Relaxed surfaces of LaPd2 (P-62m)

Miller indices refer to the conventional cell with roughly a = 7.5 Å, c = 4.0 Å. A slab's termination, or an adsorbate's site, needn't be the most stable one. Unless it was free, the lattice is the bulk crystal's, which may come from another functional.

A (11-21) slab (12 La and 24 Pd atoms), relaxed in r2SCAN with the first 18 atoms held:
36
Lattice="8.4621 0 0 -1.3546 8.3529 0 0 0 25.2179" pbc="T T F"
Pd 7.107 5.038 10.553
Pd 3.835 7.822 10.553
La 5.384 2.517 10.873
La 1.623 5.717 10.873
Pd 2.729 0.742 11.231
Pd 0.295 2.812 11.231
La 6.813 8.006 11.281
Pd 2.876 3.38 11.92
Pd 4.646 5.461 11.931
Pd 7.107 1.723 13.287
Pd 0.563 7.292 13.287
La 7.301 4.771 13.606
La 3.54 7.971 13.606
La 1.623 1.907 14.014
Pd 4.646 2.995 13.964
Pd 2.213 5.066 13.964
Pd 4.794 5.634 14.653
Pd 6.564 7.714 14.665
Pd 4.835 3.344 8.094
Pd 2.527 5.308 8.094
La 3.446 0.396 8.189
La -0.161 3.464 8.189
La 5.183 6.091 8.515
Pd 6.385 1.029 8.57
Pd -0.006 6.467 8.57
Pd 0.658 0.773 8.929
Pd 2.434 2.861 9.31
Pd 3.96 1.215 16.026
Pd 0.565 4.104 16.026
La 6.842 1.832 16.383
La 0.713 7.047 16.383
La 3.56 4.184 16.602
Pd 6.607 5.301 16.55
Pd 4.175 7.37 16.55
Pd 1.377 1.618 16.885
Pd 6.732 7.912 17.452

A (10-10) slab (6 La and 12 Pd atoms), relaxed in r2SCAN:
18
Lattice="4.0282 0 0 0 7.4417 0 0 0 27.023" pbc="T T F"
La 2.014 1.251 7.998
Pd 0 3.778 8.16
Pd 0 6.617 8.825
Pd 0 1.837 10.15
La 2.014 4.563 10.093
Pd 2.014 0.005 10.491
Pd 0 6.512 12.006
Pd 0 3.71 12.299
La 2.014 1.495 12.896
La 2.014 5.216 14.127
Pd 0 7.431 14.724
Pd 0 2.791 15.017
Pd 2.014 3.725 16.532
La 2.014 0.842 16.93
Pd 0 5.558 16.873
Pd 0 2.896 18.198
Pd 0 0.057 18.863
La 2.014 4.972 19.025

A (21-30) slab (30 La and 60 Pd atoms), relaxed in r2SCAN with the first 34 atoms held:
90
Lattice="8.0565 0 0 0 19.689 0 0 0 27.8194" pbc="T T F"
La 2.014 11.37 11.759
La 6.042 11.37 11.759
Pd 0 18.283 11.88
Pd 4.028 18.283 11.88
Pd 2.014 14.064 12.692
Pd 6.042 14.064 12.692
La 2.014 7.571 13.056
La 6.042 7.571 13.056
Pd 0 1.058 13.316
Pd 4.028 1.058 13.316
La 2.014 3.562 13.261
La 6.042 3.562 13.261
Pd 0 15.807 13.296
Pd 4.028 15.807 13.296
Pd 0 9.845 13.504
Pd 4.028 9.845 13.504
Pd 0 12.669 13.899
Pd 4.028 12.669 13.899
La 2.014 18.401 14.194
La 6.042 18.401 14.194
Pd 0 5.625 14.316
Pd 4.028 5.625 14.316
Pd 2.014 1.406 15.128
Pd 6.042 1.406 15.128
La 2.014 14.602 15.491
La 6.042 14.602 15.491
Pd 0 3.15 15.732
Pd 4.028 3.15 15.732
La 2.014 10.593 15.697
La 6.042 10.593 15.697
Pd 0 8.09 15.752
Pd 4.028 8.09 15.752
Pd 0 16.876 15.94
Pd 4.028 16.876 15.94
Pd 6.042 0.128 8.009
Pd 4.148 2.021 8.507
Pd 7.937 2.021 8.507
La 6.042 8.869 8.523
La 2.014 13.235 8.488
La 6.042 13.26 8.493
La 2.014 8.849 8.551
Pd 0.029 15.405 8.672
Pd 3.999 15.405 8.672
Pd 0.013 6.633 8.75
Pd 4.016 6.633 8.75
La 2.014 4.237 8.907
La 6.042 4.171 8.99
Pd 4.169 18.116 9.15
Pd 7.916 18.116 9.15
Pd 4.033 11.133 9.308
Pd 8.051 11.133 9.308
La 2.014 0.383 10.066
Pd 2.014 6.701 10.502
Pd 6.042 6.782 10.457
La 6.042 0.553 10.629
Pd 0.016 8.722 10.818
Pd 4.012 8.722 10.818
La 2.014 16.247 10.796
La 6.042 16.283 10.764
Pd 4.03 13.626 10.887
Pd 8.055 13.626 10.887
Pd 0.139 2.665 11.099
Pd 3.889 2.665 11.099
Pd 4.067 5.336 11.469
Pd 8.018 5.336 11.469
Pd 4.045 19.678 16.265
Pd 8.04 19.678 16.265
La 2.014 5.807 16.622
La 6.042 5.735 16.683
Pd 0.073 12.684 16.855
Pd 3.955 12.684 16.855
Pd 6.042 8.282 17.722
La 2.014 1.986 17.882
La 6.042 1.952 17.888
Pd 2.014 8.901 17.865
Pd 4.532 15.125 18.067
Pd 7.552 15.125 18.067
Pd 4.347 10.283 18.162
Pd 7.738 10.283 18.162
La 2.014 17.377 18.185
La 6.042 17.711 18.224
Pd 0.012 4.207 18.291
Pd 4.017 4.207 18.291
Pd 0.217 6.995 18.377
Pd 3.811 6.995 18.377
Pd 2.014 14.123 18.382
La 6.042 12.821 18.971
Pd 0.216 19.519 18.975
Pd 3.813 19.519 18.975
La 2.014 11.463 19.218

A (11-21) slab (12 La and 24 Pd atoms), relaxed in r2SCAN with the first 13 atoms held:
36
Lattice="8.4621 0 0 -1.3546 8.3529 0 0 0 26.5845" pbc="T T F"
Pd 7.107 5.038 11.92
Pd 3.835 7.822 11.92
La 5.384 2.517 12.239
La 1.623 5.717 12.239
Pd 2.729 0.742 12.597
Pd 0.295 2.812 12.597
La 6.813 8.006 12.648
Pd 2.876 3.38 13.287
Pd 4.646 5.461 13.298
Pd 7.107 1.723 14.653
Pd 0.563 7.292 14.653
La 7.301 4.771 14.973
La 3.54 7.971 14.973
Pd 6.629 7.791 8.563
Pd 4.779 3.273 9.4
Pd 2.466 5.241 9.4
La 3.457 0.388 9.515
La -0.17 3.474 9.515
Pd 6.374 1.109 9.872
La 5.107 6.002 9.899
Pd 0.074 6.469 9.872
Pd 0.733 0.861 10.417
Pd 2.46 2.891 10.698
La 1.606 1.888 15.353
Pd 4.642 2.969 15.362
Pd 2.188 5.057 15.362
Pd 4.785 5.624 15.975
Pd 6.602 7.759 16.12
Pd 3.964 1.158 17.395
Pd 0.509 4.099 17.395
La 6.891 1.65 17.761
La 0.526 7.066 17.761
La 3.512 4.127 17.905
Pd 6.63 5.476 17.872
Pd 4.344 7.421 17.872
Pd 1.397 1.642 18.204

A (20-21) slab (30 La and 60 Pd atoms), relaxed in r2SCAN with the first 28 atoms held:
90
Lattice="10.9675 0 0 -5.0494 14.0008 0 0 0 28.2216" pbc="T T F"
Pd 0.434 4.112 12.014
Pd -2.09 11.113 12.014
La 8.365 4.532 12.183
La 5.84 11.533 12.183
Pd 5.292 3.87 12.853
Pd 2.768 10.87 12.853
La 2.504 2.419 13.523
La -0.021 9.419 13.523
Pd 0.434 0.157 13.691
Pd -2.09 7.157 13.691
Pd 5.292 0.928 14.1
Pd -0.839 2.672 14.121
Pd 7.398 2.668 14.111
La 5.84 6.986 14.111
Pd 2.768 7.928 14.1
Pd -3.363 9.673 14.121
Pd 4.873 9.668 14.111
La 3.315 13.987 14.111
Pd 3.393 5.179 14.53
Pd 0.869 12.18 14.53
La 0.356 5.599 14.699
La -2.168 12.6 14.699
Pd 8.251 4.937 15.369
Pd 5.727 11.937 15.369
La 5.463 3.486 16.039
La 2.938 10.486 16.039
Pd 3.393 1.224 16.208
Pd 0.869 8.224 16.208
Pd 10.323 1.584 8.294
La 7.777 0.314 8.671
La 5.325 7.303 8.682
Pd 3.241 5.314 8.814
Pd 1.789 0.599 8.943
Pd -1.121 7.222 8.935
La 0.081 4.783 8.962
Pd 0.592 11.918 8.957
La -2.566 12.085 9.036
Pd 4.57 0.428 9.176
Pd 1.602 7.469 9.25
Pd 7.643 5.731 9.29
Pd 5.402 12.852 9.271
Pd 8.399 3.107 9.484
La 5.364 3.393 9.639
Pd 5.928 10.112 9.559
La 2.878 10.349 9.66
Pd 2.297 2.957 10.29
Pd -0.288 9.589 10.254
La -2.901 8.395 11.022
La -0.366 1.354 11.07
Pd 3.374 13.064 11.199
Pd 5.828 6.094 11.287
Pd -0.233 6.839 11.515
Pd 4.354 1.633 11.578
Pd 7.102 1.62 11.578
La 2.869 5.923 11.614
Pd 1.854 8.638 11.63
Pd 4.586 8.632 11.58
La 0.377 12.904 11.628
Pd -2.74 13.794 11.598
Pd -0.261 10.662 16.488
La 0.268 1.054 16.645
Pd -0.623 3.764 16.599
La -2.211 8.089 16.588
Pd 8.172 2.049 16.687
Pd 2.138 3.756 16.686
Pd 5.836 9.162 16.665
Pd -2.998 10.967 16.841
Pd 6.397 6.328 16.93
Pd 3.781 13.259 17.006
La 0.624 13.592 17.129
La 3.222 6.663 17.184
Pd 0.464 5.898 17.912
Pd -2.636 13.461 18.071
La 8.521 4.46 18.574
Pd 3.71 9.305 18.645
La 5.799 11.533 18.605
Pd 6.243 2.219 18.797
Pd 5.307 4.8 18.912
Pd 2.399 11.732 18.921
Pd 0.387 3.149 18.986
Pd -1.104 11.411 18.983
Pd 2.646 4.676 19.247
Pd -1.646 7.097 19.23
Pd -3.014 9.429 19.199
La 0.51 9.375 19.169
La 3.154 1.992 19.306
Pd 0.168 0.484 19.514
La 5.978 7.53 19.563
La 8.332 0.492 19.65
Pd 0.357 13.641 19.801

A (21-31) slab (15 La and 30 Pd atoms), relaxed in r2SCAN with the first 18 atoms held:
45
Lattice="8.4621 0 0 0.563 10.9531 0 0 0 25.2635" pbc="T T F"
Pd 2.729 1.569 10.694
Pd 2.876 4.297 10.703
La 8.167 0.528 11.014
Pd 0.563 8.425 11.05
La 3.54 9.163 11.19
La 7.301 6.064 11.989
Pd 2.213 6.439 12.262
Pd 6.564 9.178 12.279
Pd 7.107 3.033 12.44
Pd 4.646 4.434 12.779
Pd 4.794 7.161 12.787
Pd 1.918 0.336 13.135
La 1.623 3.392 13.099
La 4.895 1.074 13.275
La 0.757 8.928 14.073
Pd 4.13 9.303 14.346
Pd 7.919 1.09 14.364
Pd 0.563 5.897 14.524
La 3.178 0.388 7.924
Pd 6.75 0.384 8.332
Pd 0.706 1.475 8.391
Pd 2.783 3.147 8.363
Pd 3.861 8.408 8.487
Pd 1.33 9.681 8.727
La 6.847 8.654 8.963
La 1.786 6.266 9.11
Pd 7.269 5.697 9.165
La 5.523 3.239 9.688
Pd 0.309 3.522 10.175
Pd 4.687 6.29 10.185
Pd 5.054 0.178 10.387
Pd 6.594 7.283 14.83
Pd 6.714 9.989 14.831
La 3.613 6.168 15.159
Pd 3.803 3.103 15.268
La 6.765 3.819 15.419
La 1.999 0.809 16.204
Pd 1.272 3.908 16.195
Pd 5.495 1.162 16.284
Pd 2.456 8.668 16.52
Pd 8.497 9.976 16.836
Pd 8.097 1.83 17.058
La 5.506 9.14 17.098
Pd 5.942 6.238 17.321
La 8.705 6.728 17.277

A (21-31) slab (15 La and 30 Pd atoms), relaxed in r2SCAN with the first 17 atoms held:
45
Lattice="8.4621 0 0 0.563 10.9531 0 0 0 26.026" pbc="T T F"
Pd 0.295 3.574 11.116
Pd 4.646 6.314 11.133
Pd 5.19 0.168 11.294
Pd 2.729 1.569 11.633
Pd 2.876 4.297 11.641
La 8.167 0.528 11.953
Pd 0.563 8.425 11.989
La 3.54 9.163 12.129
La 7.301 6.064 12.927
Pd 2.213 6.439 13.2
Pd 6.564 9.178 13.218
Pd 7.107 3.033 13.378
Pd 4.646 4.434 13.717
Pd 4.794 7.161 13.726
La 1.623 3.392 14.037
Pd 1.918 0.336 14.073
La 4.895 1.074 14.213
Pd 4.92 3.069 8.152
La 8.128 3.423 8.238
La 3.548 0.536 8.775
Pd 6.61 1.047 9.117
Pd 2.389 3.379 9.165
Pd 0.855 1.139 9.438
Pd 4.303 8.439 9.394
Pd 1.707 9.413 9.717
La 7.08 8.824 9.79
Pd 7.213 5.749 9.949
La 1.913 6.311 9.921
La 5.387 3.312 10.857
La 0.937 8.845 15.086
Pd 4.311 9.319 15.309
Pd 8.055 1.24 15.365
Pd 0.447 5.992 15.457
Pd 6.953 10.064 15.629
Pd 6.464 7.323 15.838
La 3.516 6.225 16.104
Pd 4.048 3.15 16.16
La 6.86 3.925 16.413
Pd 1.491 3.845 16.86
La 2.245 0.869 17.144
Pd 5.701 1.152 17.216
Pd 2.696 8.938 17.509
Pd 8.713 10.343 17.646
La 5.934 9.129 17.916
Pd 8.204 2.093 18.005

A (20-21) slab (15 La and 30 Pd atoms), relaxed in r2SCAN with the first 16 atoms held:
45
Lattice="7.4417 0 0 3.7209 10.3171 0 0 0 27.5516" pbc="T T F"
Pd 5.597 0 12.183
La 9.737 7.202 12.853
Pd 3.721 4.488 13.021
La 2.851 1.573 13.441
Pd 7.442 1.573 13.441
Pd 4.643 9.319 13.43
Pd 8.364 4.144 13.451
Pd 7.442 8.975 13.86
La 6.016 6.261 14.029
Pd 5.597 3.146 14.699
La 6.016 0.03 15.369
Pd 3.721 7.633 15.538
Pd 0.922 2.148 15.947
La 2.851 4.718 15.957
Pd 7.442 4.718 15.957
Pd 8.364 7.289 15.968
La 2.388 1.163 8.042
Pd 3.851 5.447 8.225
Pd 7.356 8.784 8.218
La 6.545 5.752 8.328
Pd 4.732 2.889 8.632
Pd 4.695 8.074 8.565
Pd 7.489 2.709 8.838
La 9.833 10.204 8.974
Pd 9.403 7.08 9.546
La 2.329 4.141 10.356
Pd 3.717 1.267 10.585
Pd 4.64 6.127 10.82
Pd 0.895 0.942 10.915
Pd 3.664 8.7 10.947
La 6.576 8.733 10.956
Pd 7.452 5.841 11.249
La 6.045 3.134 11.46
Pd 3.732 1.865 16.319
La 6.028 9.341 16.486
Pd 5.678 6.368 17.235
La 6.09 3.231 17.901
Pd 7.306 0.468 18.064
Pd 4.586 0.138 18.308
Pd 8.499 5.172 18.358
La 2.846 7.809 18.579
Pd 7.652 7.768 18.638
Pd 3.763 4.791 18.667
La 2.341 2.055 18.897
Pd 5.736 9.598 19.257

A (10-11) slab (9 La and 18 Pd atoms), relaxed in r2SCAN with the first 11 atoms held:
27
Lattice="7.4417 0 0 3.7209 7.6001 0 0 0 25.4884" pbc="T T F"
La 9.737 6.574 10.837
Pd 5.597 2.135 11.236
La 6.016 5.296 11.635
Pd 0.922 0.78 12.083
Pd 3.721 0.313 12.375
La 2.851 3.203 12.944
Pd 7.442 3.203 12.944
Pd 3.721 6.092 13.513
Pd 8.364 5.625 13.805
La 6.016 1.109 14.253
Pd 5.597 4.27 14.652
Pd 5.178 0.212 8.164
La 6.06 3.224 8.447
Pd 7.649 5.548 9.076
Pd 4.926 6.096 9.062
Pd 7.444 0.947 9.403
La 2.861 1.055 9.467
Pd 3.616 3.875 10.11
Pd 8.352 3.277 10.424
La 6.042 7.479 14.953
Pd 8.347 3.198 15.48
Pd 3.607 2.534 15.857
La 2.767 5.363 16.263
Pd 7.26 5.514 16.555
Pd 7.697 0.816 16.708
Pd 4.974 0.257 16.832
La 6.167 3.089 17.399

A (31-40) slab (18 La and 36 Pd atoms), relaxed in r2SCAN with the first 21 atoms held:
54
Lattice="4.0282 0 0 0 26.8316 0 0 0 27.961" pbc="T T F"
Pd 0 9.015 12.105
Pd 0 18.576 12.258
La 2.014 0.791 12.614
La 2.014 11.68 12.765
Pd 0 3.096 12.854
Pd 0 5.945 12.991
La 2.014 23.649 13.182
Pd 2.014 14.448 13.449
Pd 0 21.16 13.464
Pd 0 16.239 13.892
Pd 0 25.8 14.045
La 2.014 8.015 14.401
Pd 0 10.32 14.641
La 2.014 18.904 14.552
Pd 0 13.169 14.779
La 2.014 4.041 14.97
Pd 2.014 21.672 15.237
Pd 0 1.552 15.252
Pd 0 23.462 15.68
Pd 0 6.192 15.833
La 2.014 15.239 16.189
La 2.014 2.152 7.858
Pd 0 26.597 8.336
Pd 0 4.448 8.626
La 2.014 24.426 9.145
La 2.014 9.191 9.746
Pd 0 6.966 9.904
Pd 2.014 0.31 9.99
Pd 0 2.125 10.125
Pd 0 11.382 10.614
La 2.014 4.511 10.844
Pd 0 22.745 10.893
La 2.014 20.513 11.107
Pd 0 25.545 11.123
La 2.014 16.211 11.426
Pd 2.014 7.2 11.686
Pd 0 13.984 11.723
Pd 0 17.748 16.291
La 2.014 25.998 16.429
Pd 0 20.549 16.638
La 2.014 11.169 16.838
Pd 2.014 1.956 16.985
Pd 0 8.712 17.076
Pd 0 3.735 17.357
Pd 0 13.394 17.494
La 2.014 22.383 17.894
La 2.014 6.422 18.156
Pd 0 24.725 18.2
Pd 0 0.752 18.336
Pd 0 10.951 18.844
Pd 2.014 9.185 18.999
La 2.014 2.61 19.634
Pd 0 7.583 19.777
Pd 0 4.771 19.903

A (30-31) slab (18 La and 36 Pd atoms), relaxed in r2SCAN with the first 21 atoms held:
54
Lattice="7.4417 0 0 3.7209 13.6958 0 0 0 27.0132" pbc="T T F"
Pd 3.721 2.544 11.611
Pd 5.597 7.109 11.611
Pd 3.721 11.674 11.611
Pd 8.364 11.415 12.097
La 6.016 13.602 12.276
La 2.851 8.886 12.559
Pd 7.442 8.886 12.559
La 6.016 4.17 12.842
Pd 8.364 6.357 13.021
Pd 7.442 1.533 13.507
Pd 3.721 6.098 13.507
Pd 5.597 10.663 13.507
Pd 4.643 1.274 13.992
La 2.295 3.461 14.171
Pd 7.442 12.44 14.454
La 10.293 12.44 14.454
La 6.016 7.724 14.738
Pd 8.364 9.911 14.916
Pd 1.876 0.522 15.402
Pd 7.442 5.087 15.402
Pd 3.721 9.652 15.402
Pd 3.848 4.612 8.133
Pd 9.497 13.465 8.257
Pd 8.54 4.234 8.545
Pd 7.605 1.724 8.554
La 6.152 6.332 8.588
La 2.874 1.774 8.697
La 9.736 10.866 9.115
Pd 4.624 12.906 9.348
Pd 5.798 3.471 9.73
Pd 7.334 12.682 9.707
Pd 3.674 8.219 9.767
Pd 8.276 7.998 10.128
La 6.046 10.071 10.406
La 2.92 5.396 10.633
Pd 7.488 5.386 10.703
La 6.054 0.664 10.959
Pd 0.927 2.793 11.062
Pd 4.631 4.835 15.926
La 2.334 6.938 16.05
Pd 3.77 2.235 16.343
La 6.626 2.204 16.375
La 6.073 11.273 16.614
Pd 8.292 13.295 16.892
Pd 3.658 13.039 17.248
Pd 2.071 4.168 17.307
Pd 7.524 8.604 17.285
Pd 4.793 8.503 17.586
La 9.775 10.339 17.852
La 6.589 5.747 18.25
Pd 3.824 6.105 18.342
La 2.402 1.278 18.414
Pd 4.77 3.544 18.46
Pd 7.527 2.986 18.876
